Relaxed structures: R-3m RbHoSe2(10-11) on Fd-3m Si(100)

4 cells of RbHoSe2(10-11) on 9 of Si(100), with [1-210] along [01-3]; the film is strained by +3.9% and −4.2% in the plane and +0.4% along its normal. The learned potential PET-MAD placed the film on the substrate, for up to three pairs of terminations. DFT then relaxed up to 6 Å on each side of the interface, with the rest of the substrate held and the rest of the film rigid, and the same atoms of each slab alone.

The strained slab of R-3m RbHoSe2(10-11) alone (24 Ho, 24 Rb and 48 Se atoms), relaxed in r2SCAN+rVV10:
96
Lattice="3.8403 7.6806 0 -15.3612 3.8403 0 0 0 35.84" pbc="T T F"
Rb -9.586 5.507 6.924
Rb 0.02 7.43 6.917
Se -0.785 0.584 7.946
Se -8.406 2.541 7.932
Se 1.198 4.463 7.928
Se -6.544 6.341 7.943
Ho -6.251 3.85 9.14
Ho -14.004 5.776 9.114
Ho -4.403 7.694 9.114
Ho -12.011 9.612 9.14
Se -11.381 6.802 9.841
Se -1.781 8.721 9.84
Se -3.728 4.959 9.895
Se -9.489 10.723 9.895
Rb -2.538 1.823 10.579
Rb -10.224 3.642 10.618
Rb -0.625 5.563 10.612
Rb -8.296 7.591 10.57
Se 0.548 2.418 11.671
Se -7.138 4.316 11.673
Se 2.463 6.236 11.674
Se -5.213 8.178 11.67
Ho -4.635 5.454 12.547
Ho -12.301 7.363 12.546
Ho -2.7 9.283 12.547
Ho -10.395 11.214 12.548
Se -4.122 2.785 13.5
Se -11.803 4.705 13.5
Se -2.202 6.625 13.5
Se -9.883 8.545 13.5
Rb -1.051 3.434 14.334
Rb -8.732 5.354 14.334
Rb 0.869 7.274 14.334
Rb -6.811 9.195 14.334
Se 0.104 0.239 15.167
Se -7.577 2.16 15.167
Se 2.024 4.08 15.167
Se -5.657 6 15.167
Ho -5.141 3.299 16.127
Ho -12.822 5.219 16.127
Ho -3.221 7.139 16.127
Ho -10.902 9.059 16.127
Se -2.703 4.443 17.089
Se -10.384 6.363 17.089
Se -0.783 8.283 17.089
Se -8.464 10.203 17.089
Rb -1.552 1.252 17.924
Rb -9.233 3.172 17.924
Rb 0.368 5.092 17.924
Rb -7.312 7.012 17.924
Se -6.158 3.817 18.757
Se -13.838 5.738 18.757
Se -4.238 7.658 18.757
Se -11.918 9.578 18.757
Ho -3.722 4.957 19.717
Ho -11.403 6.877 19.717
Ho -1.802 8.797 19.717
Ho -9.483 10.717 19.717
Se -3.204 2.26 20.678
Se -10.885 4.181 20.678
Se -1.284 6.101 20.678
Se -8.965 8.021 20.678
Rb -0.133 2.91 21.513
Rb -7.814 4.83 21.513
Rb 1.787 6.75 21.513
Rb -5.893 8.67 21.513
Se -4.739 5.475 22.346
Se -12.419 7.396 22.346
Se -2.819 9.316 22.346
Se -10.499 11.236 22.346
Ho -4.24 2.817 23.33
Ho -11.904 4.723 23.323
Ho -2.303 6.643 23.323
Ho -10 8.577 23.33
Se -1.713 3.914 24.201
Se -9.389 5.853 24.194
Se 0.212 7.773 24.194
Se -7.473 9.675 24.201
Rb -0.545 0.782 25.263
Rb -8.232 2.6 25.297
Rb 1.368 4.52 25.297
Rb -6.306 6.543 25.263
Se -5.155 3.378 26.038
Se -12.812 5.221 25.985
Se -3.211 7.141 25.985
Se -10.916 9.139 26.038
Ho -2.519 4.399 26.794
Ho -10.278 6.324 26.758
Ho -0.677 8.244 26.758
Ho -8.28 10.159 26.794
Se -2.357 1.862 27.977
Se -9.969 3.824 27.962
Se -0.368 5.745 27.962
Se -8.117 7.623 27.977
Rb -6.928 4.672 28.969
Rb 2.672 6.592 28.969
